Relaxed surfaces of TeSeBe2 (Pmc21)

Miller indices refer to the conventional cell with roughly a = 3.8 Å, b = 6.6 Å, c = 6.3 Å. A slab's termination, or an adsorbate's site, needn't be the most stable one. Unless it was free, the lattice is the bulk crystal's, which may come from another functional.

A (100) slab (12 Be, 6 Se and 6 Te atoms), relaxed in r2SCAN+rVV10 with the first 8 atoms held:
24
Lattice="6.277 0 0 0 6.5846 0 0 0 23.7788" pbc="T T F"
Be 4.019 0.99 10.938
Se 6.276 1.065 10.938
Se 3.137 5.52 10.938
Be 0.881 5.595 10.938
Be 0.705 2.079 12.841
Te 3.136 2.173 12.841
Te 6.274 4.411 12.841
Be 3.844 4.505 12.841
Se 0.032 1.096 7.123
Se 3.171 5.489 7.123
Be 4.252 0.69 7.553
Be 1.114 5.894 7.553
Be 0.707 2.042 9.018
Te 3.141 2.204 8.997
Te 0.003 4.381 8.997
Be 3.845 4.542 9.018
Se 6.267 1.064 14.721
Se 3.128 5.521 14.721
Be 3.987 1.027 14.834
Be 0.849 5.557 14.834
Be 0.921 2.44 16.147
Be 4.059 4.145 16.147
Te 3.138 2.084 16.854
Te 0 4.501 16.854

A (130) slab (24 Be, 12 Se and 12 Te atoms), relaxed in r2SCAN+rVV10:
48
Lattice="6.277 0 0 0 13.1845 0 0 0 23.9678" pbc="T T F"
Te 6.253 2.165 7.038
Te 3.126 11.139 6.984
Se 3.105 4.364 7.246
Se 6.258 8.703 7.173
Be 4.219 9.153 7.602
Be 0.938 10.564 7.63
Be 1.027 4.146 7.731
Be 4.021 2.494 7.756
Be 3.976 5.41 8.989
Be 0.663 7.646 9.006
Be 0.819 1.209 9.118
Se 6.24 5.479 9.089
Te 3.104 7.68 9.089
Be 3.786 12.105 9.142
Se 3.093 1.093 9.162
Te 6.236 12.121 9.152
Be 3.98 2.146 10.946
Be 0.667 4.335 10.937
Se 6.239 2.18 10.973
Te 3.102 4.398 11.02
Se 3.095 10.994 11.031
Te 6.237 8.8 11.061
Be 3.802 8.833 11.154
Be 0.836 11.055 11.155
Be 0.663 1.053 12.814
Be 3.975 12.016 12.813
Te 3.099 1.086 12.906
Te 6.24 5.488 12.948
Se 6.234 12.076 12.937
Be 3.806 5.55 13.031
Be 0.841 7.74 13.022
Se 3.1 7.706 12.995
Se 6.232 8.792 14.806
Te 3.097 10.949 14.815
Be 0.648 10.965 14.825
Te 6.242 2.206 14.879
Se 3.102 4.406 14.879
Be 3.958 8.677 14.85
Be 3.801 2.239 14.962
Be 0.838 4.475 14.979
Be 4.165 5.74 16.237
Be 0.883 7.392 16.212
Be 4.077 12.506 16.338
Be 1.08 0.733 16.366
Se 6.244 5.522 16.721
Se 3.119 1.182 16.795
Te 3.114 7.72 16.93
Te 6.264 11.931 16.984

A (110) slab (16 Be, 8 Se and 8 Te atoms), relaxed in r2SCAN+rVV10:
32
Lattice="6.277 0 0 0 7.6062 0 0 0 25.3627" pbc="T T F"
Te 3.173 3.79 6.933
Se 3.155 7.603 7.203
Be 1.13 0.098 7.723
Be 1.005 3.663 7.701
Be 3.912 1.833 8.161
Te 6.212 5.72 8.218
Se 6.247 1.846 8.31
Be 3.732 5.755 8.291
Be 0.687 1.791 10.493
Te 3.114 1.9 10.471
Se 3.098 5.712 10.492
Be 0.848 5.796 10.523
Be 3.973 7.502 11.505
Te 6.233 3.83 11.603
Be 3.797 3.908 11.646
Se 6.235 7.559 11.562
Be 0.659 7.492 13.716
Se 3.097 3.841 13.8
Te 3.095 7.571 13.76
Be 0.835 3.898 13.857
Be 3.986 5.605 14.84
Te 6.252 1.895 14.892
Be 3.826 2.004 14.87
Se 6.237 5.689 14.871
Se 3.108 1.949 17.052
Be 0.594 5.645 17.072
Te 3.074 5.68 17.145
Be 0.774 1.961 17.202
Be 4.269 3.696 17.64
Be 4.144 0.131 17.662
Se 0.017 3.797 18.16
Te 0.035 0.004 18.429

A (120) slab (20 Be, 10 Se and 10 Te atoms), relaxed in r2SCAN+rVV10:
40
Lattice="6.277 0 0 0 10.0671 0 0 0 25.8322" pbc="T T F"
Se 3.119 0.706 7.151
Te 6.259 8.563 7.343
Be 1.054 0.556 7.67
Be 4.031 9.03 7.997
Te 3.151 4.397 8.087
Be 3.913 2.159 8.631
Se 6.234 2.097 8.768
Be 0.977 4.018 8.794
Se 3.101 7.898 9.627
Be 0.829 8.002 9.558
Be 3.786 5.744 10.011
Te 6.238 5.773 10.024
Be 0.677 1.324 10.808
Te 3.109 1.45 10.834
Be 3.981 9.283 11.172
Se 6.241 9.293 11.204
Se 3.103 5.047 12.084
Be 0.848 5.113 12.193
Te 6.235 2.888 12.53
Be 3.801 2.958 12.609
Be 0.662 8.536 13.223
Te 3.096 8.606 13.302
Be 3.986 6.38 13.639
Se 6.241 6.447 13.748
Se 3.103 2.201 14.628
Be 0.842 2.211 14.66
Be 3.815 0.103 15.024
Te 6.247 10.043 14.998
Be 0.648 5.749 15.821
Te 3.1 5.72 15.808
Se 6.24 3.596 16.205
Be 3.968 3.492 16.275
Be 4.115 7.475 17.038
Se 3.095 9.397 17.065
Be 0.775 9.335 17.201
Te 0.012 7.097 17.745
Be 0.892 2.464 17.835
Be 4.192 0.871 18.162
Te 3.12 2.931 18.489
Se 6.258 0.721 18.682

A (010) slab (8 Be, 4 Se and 4 Te atoms), relaxed in r2SCAN+rVV10:
16
Lattice="3.8075 0 0 0 6.277 0 0 0 25.1909" pbc="T T F"
Te 0 0.031 6.968
Be 0 4.103 7.691
Be 1.904 0.757 8.242
Se 1.904 3.099 8.222
Be 1.904 3.996 10.318
Se 1.904 6.244 10.358
Be 0 0.663 11.366
Te 0 3.097 11.482
Te 0 6.236 13.709
Be 0 3.802 13.825
Se 1.904 3.106 14.833
Be 1.904 0.857 14.873
Be 1.904 3.896 16.949
Se 1.904 6.237 16.969
Be 0 0.965 17.5
Te 0 3.169 18.223

A (100) slab (24 Be, 12 Se and 12 Te atoms), relaxed in r2SCAN+rVV10:
48
Lattice="6.277 0 0 0 13.1693 0 0 0 25.6825" pbc="T T F"
Te 3.132 8.671 6.946
Te 6.271 11.083 6.946
Be 0.928 9.043 7.657
Be 4.067 10.711 7.657
Se 6.27 1.078 9.019
Se 3.131 5.507 9.019
Be 3.916 7.56 8.97
Be 0.778 12.194 8.97
Se 6.231 7.668 9.062
Se 3.092 12.086 9.062
Be 4.23 0.735 9.418
Be 1.092 5.85 9.418
Be 0.653 2.014 10.897
Te 3.087 2.2 10.875
Te 6.225 4.385 10.875
Be 3.791 4.571 10.897
Te 3.101 8.764 10.946
Te 6.239 10.99 10.946
Be 0.668 8.678 11.003
Be 3.807 11.076 11.003
Be 3.973 1.003 12.824
Se 6.231 1.054 12.832
Se 3.092 5.531 12.832
Be 0.834 5.581 12.824
Be 3.973 7.588 12.859
Se 6.231 7.638 12.85
Se 3.092 12.115 12.85
Be 0.834 12.166 12.859
Be 0.668 2.094 14.68
Te 3.101 2.179 14.736
Te 6.239 4.406 14.736
Be 3.807 4.491 14.68
Be 0.653 8.598 14.785
Te 3.087 8.785 14.808
Te 6.225 10.969 14.808
Be 3.791 11.155 14.785
Be 4.23 7.319 16.265
Be 1.092 12.435 16.265
Se 6.231 1.084 16.621
Se 3.092 5.501 16.621
Be 3.916 0.976 16.712
Be 0.778 5.609 16.712
Se 6.27 7.662 16.663
Se 3.131 12.092 16.663
Be 0.928 2.458 18.026
Be 4.067 4.126 18.026
Te 3.132 2.087 18.737
Te 6.271 4.498 18.737
